Relaxed structures from a DFT study of gaseous Ru(CO)2(PH3); name: dicarbonyl(phosphine)ruthenium

They can include metastable forms and fragments. An ion may have rearranged or come apart. Learned potentials proposed many of the starting structures.

The neutral form of Ru(CO)2(PH3) (2 C, 3 H, 2 O, 1 P and 1 Ru atoms, singlet), relaxed in ωB97X-D3(BJ):
9
pbc="F F F"
Ru -0.131 0.32 -0.896
C 0.932 1.15 -2.224
O 1.619 1.644 -2.991
C 1.293 0.42 0.174
O 2.197 0.47 0.89
P -1.248 -0.759 0.861
H -2.397 -0.197 1.455
H -0.511 -0.982 2.036
H -1.754 -2.065 0.694

The cation of Ru(CO)2(PH3) (2 C, 3 H, 2 O, 1 P and 1 Ru atoms, charge +1, doublet), relaxed in ωB97X-D3(BJ):
9
pbc="F F F"
Ru 0.012 0.1 -0.898
C 1.059 0.952 -2.345
O 1.678 1.449 -3.14
C 1.2 0.77 0.34
O 1.924 1.176 1.111
P -1.224 -0.912 0.878
H -1.746 -0.046 1.851
H -0.535 -1.838 1.675
H -2.368 -1.65 0.53

The anion of Ru(CO)2(PH3) (2 C, 3 H, 2 O, 1 P and 1 Ru atoms, charge -1, doublet), relaxed in ωB97X-D3(BJ):
9
pbc="F F F"
Ru -0.276 1.247 0.273
C -1.927 0.549 0.779
O -2.918 -0.069 0.883
C 0.376 1.544 -1.446
O 0.666 1.48 -2.58
P 0.757 -0.678 0.48
H 0.048 -1.874 0.775
H 1.483 -1.251 -0.6
H 1.79 -0.948 1.436
